Relaxed structures: Fm-3m Cu(100) on Fm-3m ScSb(100)

5 cells of Cu(100) on 2 of ScSb(100), with [031] along [001]; the film is strained by +4.0% and +4.0% in the plane and −6.1% along its normal. The learned potential PET-MAD placed the film on the substrate, for up to three pairs of terminations. DFT then relaxed up to 6 Å on each side of the interface, with the rest of the substrate held and the rest of the film rigid, and the same atoms of each slab alone.

The interface (Cu35Sb8Sc8), relaxed in r2SCAN+rVV10:
51
Lattice="4.152 4.152 0 -4.152 4.152 0 0 0 34.56" pbc="T T F"
Sb -0.001 0.005 6.734
Sb -0.001 4.157 6.734
Sc -2.079 2.085 7.032
Sc 2.073 2.085 7.032
Sc 0.001 0.003 9.769
Sc 0.001 4.155 9.769
Sb -2.076 2.079 9.86
Sb 2.076 2.079 9.86
Sb -4.14 4.158 12.699
Sb -0.012 4.153 12.702
Sc 2.081 2.09 12.77
Sc 2.07 6.221 12.768
Sc -3.911 4.175 15.549
Sc -0.238 4.14 15.557
Sb 2.078 6.006 15.749
Sb 2.077 2.31 15.763
Cu 0.058 2.088 17.757
Cu -2.459 3.009 17.965
Cu 3.35 3.715 17.997
Cu 0.948 4.62 17.966
Cu -1.54 5.354 17.978
Cu 1.692 2.899 19.617
Cu -0.714 3.728 19.579
Cu -3.29 4.618 19.585
Cu 2.595 5.448 19.612
Cu 0.08 6.244 19.638
Cu -2.411 2.945 21.249
Cu -1.593 5.401 21.248
Cu 0.07 2.096 21.293
Cu 3.381 3.751 21.267
Cu 0.918 4.591 21.27
Cu 1.734 2.926 22.929
Cu -0.757 3.757 22.929
Cu -3.249 4.587 22.929
Cu 2.564 5.418 22.929
Cu 0.073 6.248 22.929
Cu 0.072 2.096 24.572
Cu -2.419 2.926 24.572
Cu 3.394 3.757 24.572
Cu 0.903 4.587 24.572
Cu -1.588 5.418 24.572
Cu 1.732 2.925 26.252
Cu -0.759 3.756 26.252
Cu -3.25 4.586 26.252
Cu 2.562 5.417 26.252
Cu 0.071 6.247 26.252
Cu 0.072 2.094 27.864
Cu -2.42 2.925 27.864
Cu 3.393 3.755 27.864
Cu 0.902 4.585 27.864
Cu -1.589 5.416 27.864

The strained slab of Fm-3m Cu(100) alone (Cu35), relaxed in r2SCAN+rVV10:
35
Lattice="4.152 4.152 0 -4.152 4.152 0 0 0 23.04" pbc="T T F"
Cu 0.076 2.092 6.561
Cu -2.416 2.923 6.561
Cu 3.397 3.753 6.561
Cu 0.906 4.584 6.561
Cu -1.585 5.414 6.561
Cu 1.737 2.923 8.177
Cu -0.755 3.753 8.177
Cu -3.246 4.584 8.177
Cu 2.567 5.414 8.177
Cu 0.076 6.245 8.177
Cu 0.076 2.093 9.85
Cu -2.415 2.923 9.85
Cu 3.397 3.754 9.85
Cu 0.906 4.584 9.85
Cu -1.585 5.414 9.85
Cu 1.737 2.923 11.518
Cu -0.754 3.754 11.518
Cu -3.246 4.584 11.518
Cu 2.567 5.414 11.518
Cu 0.076 6.245 11.518
Cu 0.076 2.093 13.161
Cu -2.416 2.923 13.161
Cu 3.397 3.754 13.161
Cu 0.906 4.584 13.161
Cu -1.585 5.415 13.161
Cu 1.735 2.922 14.84
Cu -0.756 3.753 14.84
Cu -3.247 4.583 14.84
Cu 2.566 5.413 14.84
Cu 0.074 6.244 14.84
Cu 0.075 2.091 16.453
Cu -2.416 2.922 16.453
Cu 3.397 3.752 16.453
Cu 0.905 4.582 16.453
Cu -1.586 5.413 16.453
